Relaxed structures from a DFT study of an N vacancy near the interface of Al2O3 on Al0.25Ga0.75N(0001)

They can include metastable forms and reference structures, such as a clean host or a free molecule. Learned potentials proposed many of the starting structures, and made any amorphous part.

A periodic cell (Al142Ga112H8N149O158, charge +1), relaxed in HSE06:
569
Lattice="11.037 11.47 0 -11.92 11.47 0 -0.3357 -0.4538 23.5157" pbc="T T T"
N -8.432 12.357 0.022
N 3.046 12.356 0.019
N 2.527 3.999 0.127
N -0.531 4.794 0.126
N -3.64 5.495 0.077
N 0.799 10.091 0.069
N 5.132 14.65 0.051
N -6.346 14.651 0.053
N 2.085 15.469 0.121
N -0.973 16.265 0.117
N -4.081 16.966 0.074
N 0.356 21.563 0.071
N 0.354 1.684 0.215
N 4.707 6.291 0.213
N -4.562 8.594 0.191
N 6.917 8.595 0.192
N -0.087 13.153 0.205
N -3.199 13.869 0.158
N 8.281 13.87 0.164
N 4.266 17.761 0.21
N 1.731 7.08 0.291
N -1.442 7.844 0.333
N -7.536 9.33 0.256
N 3.942 9.33 0.257
N -2.367 10.922 0.331
N 9.112 10.924 0.336
N -5.388 11.634 0.324
N 6.091 11.635 0.326
N 1.289 18.552 0.285
N -1.884 19.315 0.331
Al -6.747 12.93 0.726
Al 4.728 12.93 0.73
Ga -9.738 13.65 0.724
Ga 1.738 13.65 0.724
Ga -4.573 15.19 0.687
Ga 6.902 15.19 0.691
Ga -1.006 3.007 0.759
Ga 1.218 5.255 0.809
Ga -1.913 6.001 0.811
Ga -4.945 6.765 0.782
Ga -8.915 10.622 0.758
Ga 2.562 10.626 0.76
Ga -0.526 11.34 0.809
Ga -1.446 14.477 0.752
Ga -7.602 15.936 0.769
Ga 3.874 15.935 0.769
Ga 0.777 16.724 0.804
Ga -2.352 17.47 0.808
Ga -5.384 18.235 0.781
Al 3.041 19.044 0.848
Ga -0.967 22.809 0.813
Al 3.483 7.576 0.85
Ga 0.351 8.354 0.856
Ga -2.817 9.095 0.9
Ga 8.662 9.094 0.9
Al -5.818 9.836 0.862
Al 5.66 9.837 0.863
Al -3.64 12.189 0.882
Al 7.837 12.19 0.887
Ga -0.09 19.822 0.853
N -0.965 2.968 2.721
N 4.309 4.492 2.737
N -4.962 6.799 2.74
N 6.518 6.8 2.74
N 3.392 7.562 2.74
N -8.933 10.667 2.724
N 2.545 10.67 2.724
N -6.752 12.865 2.676
N 4.724 12.865 2.677
N -9.769 13.639 2.712
N 1.706 13.64 2.702
N -1.409 14.441 2.707
N -4.526 15.197 2.691
N 6.952 15.196 2.695
N 3.868 15.961 2.73
N 2.951 19.031 2.737
N 1.236 5.3 2.77
N -1.872 6.013 2.77
N 0.388 8.307 2.799
N -2.76 9.091 2.818
N 8.72 9.092 2.82
N -5.825 9.891 2.751
N 5.653 9.892 2.751
N -0.535 11.371 2.753
N 10.944 11.374 2.763
N -3.683 12.153 2.762
N 7.795 12.154 2.768
N 0.792 16.773 2.759
N -2.313 17.484 2.765
N -0.054 19.778 2.797
Ga 2.547 3.976 3.339
Ga 4.749 6.289 3.349
Ga -7.615 9.364 3.344
Ga 3.861 9.37 3.346
Al -5.419 11.652 3.335
Al 6.053 11.654 3.338
Al -8.476 12.397 3.321
Al 2.995 12.402 3.336
Ga -6.281 14.665 3.314
Ga 5.19 14.664 3.319
Ga 2.102 15.446 3.343
Ga 0.363 1.698 3.352
Ga -0.536 4.749 3.382
Ga -3.654 5.504 3.357
Al 1.677 7.047 3.375
Ga -1.416 7.808 3.381
Ga -4.531 8.578 3.403
Ga 6.947 8.581 3.403
Ga 0.803 10.118 3.397
Ga -2.319 10.89 3.391
Ga 9.156 10.889 3.392
Ga -0.081 13.168 3.353
Ga -3.188 13.946 3.35
Ga 8.286 13.946 3.356
Ga -0.975 16.217 3.378
Ga -4.092 16.974 3.354
Ga 4.305 17.753 3.351
Al 1.235 18.513 3.373
Ga -1.857 19.275 3.38
Ga 0.363 21.582 3.395
N -5.401 11.649 5.239
N 6.077 11.65 5.242
N 0.328 1.722 5.343
N -2.692 2.475 5.322
N 2.546 3.97 5.32
N -0.553 4.704 5.348
N -3.67 5.544 5.314
N -6.688 6.315 5.311
N 4.792 6.317 5.311
N 1.663 7.031 5.279
N -1.447 7.837 5.336
N -7.643 9.387 5.299
N 3.835 9.388 5.3
N -10.658 10.126 5.345
N 0.821 10.126 5.345
N -2.309 10.839 5.346
N -8.508 12.36 5.253
N 2.959 12.367 5.256
N -0.132 13.191 5.313
N -3.139 13.945 5.313
N -6.275 14.686 5.278
N 5.201 14.684 5.281
N 2.099 15.446 5.298
N -0.996 16.176 5.341
N -4.111 17.015 5.312
N 1.22 18.505 5.274
N -1.888 19.308 5.334
N -4.494 8.563 5.357
N 6.985 8.565 5.356
N 9.171 10.841 5.351
Ga 2.121 2.179 5.903
Al -0.976 2.96 5.945
Ga -4.069 3.735 5.913
Ga 4.334 4.513 5.878
Ga 1.215 5.256 5.941
Ga -1.881 6.029 5.92
Al -4.953 6.807 5.907
Al 6.532 6.809 5.904
Ga -8.053 7.58 5.912
Ga 3.427 7.586 5.911
Ga 0.342 8.329 5.932
Al -2.748 9.087 5.928
Al 8.731 9.083 5.926
Ga -5.849 9.868 5.908
Ga 5.628 9.87 5.91
Al -8.932 10.623 5.916
Al 2.546 10.634 5.922
Ga 7.838 12.15 5.923
Ga -3.634 12.15 5.921
Ga -6.733 12.902 5.89
Ga 4.729 12.9 5.898
Ga 1.651 13.663 5.943
Al -1.417 14.427 5.944
Ga -4.5 15.205 5.911
Ga 3.874 15.977 5.888
Ga 0.778 16.721 5.947
Ga -2.316 17.495 5.918
Ga -0.098 19.791 5.933
Ga -0.093 -0.092 5.957
Ga -0.534 11.39 5.96
N 4.285 4.505 7.824
N -4.949 6.811 7.797
N 6.537 6.81 7.795
N -2.73 9.1 7.826
N 8.75 9.094 7.825
N -8.926 10.627 7.82
N 2.562 10.609 7.824
N -6.779 12.929 7.843
N 3.825 15.971 7.83
N -0.064 -0.061 7.922
N -0.973 2.903 7.865
N -4.045 3.705 7.868
N 1.249 5.211 7.924
N -1.861 6.01 7.864
N -8.052 7.633 7.867
N 3.43 7.623 7.867
N 0.344 8.313 7.883
N -5.9 9.883 7.857
N 5.583 9.878 7.86
N -0.504 11.42 7.919
N -3.646 12.179 7.882
N 7.841 12.177 7.886
N 4.715 12.918 7.851
N 1.613 13.699 7.922
N -1.424 14.375 7.857
N -4.482 15.173 7.867
N 0.807 16.698 7.925
N -2.302 17.482 7.862
N -0.096 19.787 7.884
Ga -6.725 6.303 8.412
Ga 4.77 6.321 8.415
Ga -4.522 8.623 8.436
Ga 6.957 8.621 8.437
Ga -6.281 14.709 8.437
Ga 5.177 14.709 8.437
Al -2.754 2.452 8.461
Al 2.616 4.07 8.499
Ga -0.581 4.727 8.517
Ga -3.644 5.529 8.467
Ga 1.678 7.07 8.508
Ga -1.427 7.798 8.505
Al -7.624 9.387 8.465
Al 3.853 9.385 8.466
Ga -10.671 10.083 8.541
Ga 0.805 10.099 8.534
Ga -2.289 10.888 8.499
Ga 9.168 10.868 8.502
Ga -5.428 11.663 8.498
Ga 6.05 11.664 8.502
Ga -8.553 12.423 8.471
Ga 2.949 12.395 8.508
Al -0.113 13.16 8.542
Al -3.171 13.92 8.457
Al 2.128 15.441 8.477
Ga -1.013 16.188 8.503
Ga -4.076 16.995 8.467
Ga 1.236 18.522 8.505
Ga -1.863 19.259 8.506
Al 0.186 1.634 8.61
N -2.704 2.475 10.34
N -6.713 6.283 10.332
N 4.766 6.28 10.332
N -3.147 13.942 10.341
N 2.645 3.979 10.376
N -3.671 5.541 10.415
N -4.545 8.705 10.369
N 6.935 8.702 10.371
N -7.631 9.424 10.359
N 3.852 9.416 10.362
N -2.269 10.887 10.446
N 9.211 10.884 10.447
N -8.577 12.382 10.444
N -6.319 14.746 10.369
N 5.158 14.744 10.373
N 2.209 15.451 10.388
N -4.112 17.009 10.415
N 0.291 1.686 10.501
N -0.607 4.703 10.479
N 1.693 7.03 10.476
N -1.42 7.763 10.451
N -10.634 10.044 10.501
N 0.847 10.044 10.499
N -5.473 11.683 10.456
N 6.018 11.68 10.463
N 2.923 12.363 10.478
N -0.14 13.153 10.493
N -1.047 16.17 10.474
N 1.251 18.5 10.478
N -1.861 19.231 10.452
Ga -4.083 3.723 10.917
Ga 1.222 5.213 10.896
Ga -4.514 15.188 10.917
Ga 0.791 16.67 10.889
Al 4.394 4.567 10.991
Ga -4.98 6.873 10.958
Ga 6.505 6.87 10.962
Ga -7.986 7.602 10.969
Ga 3.495 7.604 10.973
Ga -2.736 9.112 11.002
Ga 8.742 9.102 11.005
Al -5.89 9.913 10.984
Al 5.59 9.912 10.99
Ga -6.805 12.991 11.014
Ga 4.677 12.987 11.027
Al -1.464 14.403 11.041
Al 3.938 16.035 10.986
Ga 2.076 2.235 11.078
Al -1.04 2.949 11.06
Ga 0.335 8.261 11.146
Al -8.931 10.607 11.098
Al 2.55 10.604 11.109
Ga -3.645 12.161 11.054
Ga 7.833 12.162 11.059
Ga 1.64 13.702 11.067
Ga -0.104 19.718 11.149
Ga -1.951 6.022 11.176
Ga -11.99 11.261 11.201
Ga -0.504 11.288 11.183
Ga -2.382 17.48 11.174
H -3.622 12.18 12.594
H 7.888 12.192 12.596
O 1.168 4.995 12.717
O -4.871 7.354 12.72
O 6.605 7.355 12.723
O -6.147 9.914 12.723
O 5.328 9.913 12.728
O -4.592 14.831 12.745
O 6.89 14.836 12.745
O 0.714 16.46 12.717
O -7.595 7.488 12.768
O 3.883 7.483 12.77
O -2.402 8.955 12.82
O -7.2 13.495 12.829
O 4.295 13.49 12.843
O -7.186 16.231 12.751
O 4.294 16.232 12.751
O -2.845 20.429 12.823
O -1.08 2.983 12.873
O -8.885 10.804 12.889
O 2.587 10.783 12.903
O -1.519 14.447 12.866
O 1.867 2.437 12.982
O -2.474 6.11 13.007
O 0.24 7.87 13.043
O -0.241 10.724 12.987
O 1.435 13.899 12.988
O -2.915 17.583 13.006
O -0.202 19.341 13.047
O -0.681 22.193 12.994
Al -3.315 7.647 13.559
Al -6.233 14.845 13.627
Al 5.247 14.85 13.629
Al -3.757 19.117 13.561
Al 0.496 3.585 13.68
Al -6.148 8.301 13.693
Al 5.328 8.302 13.697
Al -3.168 14.318 13.749
Al 0.066 15.035 13.668
Al -2.738 2.848 13.76
Al 4 6.046 13.797
Al 0.843 6.375 13.79
Al -7.314 10.742 13.828
Al 4.158 10.742 13.839
Al 3.559 17.518 13.792
Al 0.398 17.838 13.787
Al -0.899 9.191 13.949
Al -8.604 13.63 13.982
Al 2.883 13.627 13.983
Al -1.342 20.652 13.958
Al 1.14 11.146 14.187
Al -10.338 11.151 14.196
O -0.358 5.335 14.582
O 2.419 6.17 14.646
O -3.224 12.746 14.617
O 8.256 12.743 14.622
O -0.805 16.817 14.592
O 1.976 17.639 14.643
Al -2.142 5.703 14.798
O -4.503 8.564 14.751
O 6.975 8.564 14.753
O -6.374 11.88 14.808
O 5.113 11.87 14.817
O -7.766 14.987 14.842
O 3.72 14.985 14.847
Al -2.584 17.173 14.796
O -6.367 6.787 14.908
O 5.112 6.784 14.911
O -7.23 9.314 14.861
O 4.249 9.309 14.867
O -1.872 7.596 14.985
O -8.818 12.149 14.984
O 2.673 12.143 14.984
O -2.897 15.424 15.047
O -2.315 19.072 14.985
O 0.446 0.796 15.07
O -2.448 3.954 15.054
O 0.746 9.638 15.119
O -1.995 10.194 15.114
O 9.485 10.193 15.118
O 0.008 12.263 15.069
O -5.222 14.379 15.078
O 6.27 14.378 15.075
O 0.309 21.112 15.122
Al -1.745 11.916 15.258
Al 9.732 11.915 15.266
O 0.853 3.348 15.403
Al 6.613 12.549 15.437
Al -4.868 12.551 15.432
O 0.405 14.818 15.399
O -3.952 5.851 15.531
O -4.393 17.324 15.529
Al -3.463 9.542 15.839
Al 8.015 9.542 15.842
Al -4.961 7.241 16.006
Al 6.518 7.24 16.008
Al -3.972 4.138 16.184
Al -4.416 15.609 16.179
Al -0.113 4.74 16.331
Al -0.554 16.21 16.328
Al 2.365 6.349 16.418
O -4.203 11.009 16.402
O 7.281 11.009 16.41
Al -7.397 12.221 16.353
Al 4.084 12.22 16.356
Al 1.923 17.818 16.415
Al 0.555 1.929 16.562
Al -7.444 9.029 16.551
Al 4.035 9.029 16.557
Al 0.113 13.399 16.559
Al -7.566 15.324 16.587
Al 3.913 15.323 16.59
O -8.957 8.099 16.726
O 2.521 8.1 16.728
O -1.163 1.289 16.782
O -1.723 5.687 16.811
O 0.743 6.152 16.845
Al 0.99 9.101 16.771
O -1.606 12.76 16.775
O -2.168 17.158 16.813
Al 0.551 20.572 16.773
Al -1.828 7.468 16.91
O 0.305 17.616 16.854
Al -2.269 18.938 16.912
O -3.486 8.171 16.974
O -5.762 12.801 17.031
O 5.721 12.804 17.034
O -3.927 19.64 16.977
O -8.1 13.729 17.133
O 3.379 13.728 17.136
O -6.164 7.947 17.22
O 5.314 7.945 17.223
O -5.988 15.883 17.227
O 5.493 15.88 17.229
O 3.268 5.108 17.286
O -0.672 8.775 17.303
O -7.523 10.659 17.296
O 3.958 10.659 17.301
O 2.83 16.579 17.286
O -1.112 20.245 17.302
O -0.198 3.414 17.557
O -0.641 14.884 17.554
O -2.982 3.705 17.669
O -3.427 15.174 17.665
Al -4.752 11.752 17.927
Al 6.728 11.755 17.933
Al -1.864 2.386 17.957
O -10.405 12.797 18.003
O 1.07 12.798 18.002
Al -2.307 13.856 17.951
O -9.915 9.801 18.362
O 1.561 9.801 18.36
Al -2.397 5.244 18.561
O -3.429 12.572 18.645
Al -2.839 16.713 18.559
O 8.05 12.574 18.652
Al -8.66 13.701 18.81
Al 2.821 13.702 18.814
O -1.754 7.102 18.857
Al -6.415 7.584 18.943
Al 5.064 7.585 18.945
O -2.195 18.577 18.858
Al -1.196 9.217 18.974
Al -6.034 16.016 19.048
Al -1.638 20.685 18.974
O -5.576 10.704 19.087
O 5.903 10.707 19.091
Al -10.398 11.383 19.103
Al 1.081 11.383 19.102
Al 5.446 16.015 19.051
O 2.104 3.591 19.222
Al 2.924 5.22 19.246
O -2.795 10.016 19.221
O 8.684 10.017 19.225
Al -7.396 10.568 19.214
Al 4.083 10.568 19.217
O -0.634 10.928 19.185
O 1.664 15.061 19.219
Al 2.483 16.691 19.245
O -1.075 22.397 19.185
Al 0.276 3.365 19.342
O 4.646 5.92 19.3
O -7.741 8.73 19.265
O 3.737 8.731 19.265
Al -0.166 14.833 19.338
O 4.205 17.39 19.299
O 1.678 6.561 19.353
O 1.237 18.033 19.356
O -0.923 2.064 19.485
O -0.837 4.84 19.503
Al 1.938 8.365 19.526
O -8.524 11.994 19.473
O 2.953 11.992 19.473
O -1.369 13.535 19.481
O -7.138 14.665 19.53
O 4.344 14.663 19.532
O -1.28 16.311 19.502
Al 1.498 19.835 19.529
O -3.953 5.115 19.578
Al -2.077 11.865 19.568
Al 9.404 11.864 19.572
O -4.397 16.587 19.575
Al -0.19 6.572 19.698
Al -4.372 9.604 19.73
Al 7.107 9.606 19.733
Al -0.631 18.043 19.696
O -4.993 8.016 19.813
O 6.484 8.019 19.815
O 0.111 8.426 19.957
O -0.33 19.898 19.959
O -10.339 11.122 21.022
O 1.14 11.119 21.021
O 0.542 3.528 21.226
O 3.039 5.039 21.178
O -7.501 10.527 21.193
O 3.977 10.526 21.193
O -5.215 13.472 21.23
O 6.267 13.473 21.234
O 0.1 14.997 21.22
O 2.598 16.509 21.175
O -9.438 8.585 21.348
O 2.04 8.583 21.347
O -2.639 11.997 21.293
O 8.844 11.998 21.298
O -8.519 13.671 21.434
O 2.96 13.671 21.43
Al -6.703 14.327 21.414
Al 4.777 14.326 21.418
O -6.136 16.149 21.429
O 5.343 16.148 21.428
O -2.551 3.766 21.486
Al -3.897 5.042 21.516
O -0.674 6.285 21.462
O -4.25 9.672 21.5
O 7.23 9.674 21.504
Al -8.741 11.843 21.547
Al 2.737 11.843 21.549
O -2.995 15.236 21.48
Al -4.339 16.513 21.514
O -1.116 17.756 21.459
O -3.47 6.84 21.611
O -6.664 7.555 21.604
O 4.814 7.555 21.605
O -1.461 9.194 21.631
Al 0.469 9.516 21.632
O -3.912 18.311 21.61
O -1.902 20.666 21.633
Al 0.027 20.987 21.631
Al -0.893 4.463 21.719
Al 1.793 15.024 21.75
Al -1.336 15.933 21.712
Al 2.235 3.555 21.753
Al -4.863 7.99 21.758
Al 6.615 7.991 21.759
Al -3.598 13.508 21.776
Al 7.883 13.508 21.781
Al 4.461 5.811 21.859
Al -7.816 8.919 21.903
Al 3.661 8.919 21.904
Al 4.019 17.28 21.857
Al -1.86 7.457 22.02
Al -2.738 10.393 22.026
Al 8.742 10.393 22.03
Al -2.301 18.928 22.019
H 0.01 1.209 22.712
H -0.429 12.677 22.702
H 1.364 6.65 22.787
H -5.694 11.159 22.815
H 5.784 11.162 22.817
H 0.923 18.122 22.782
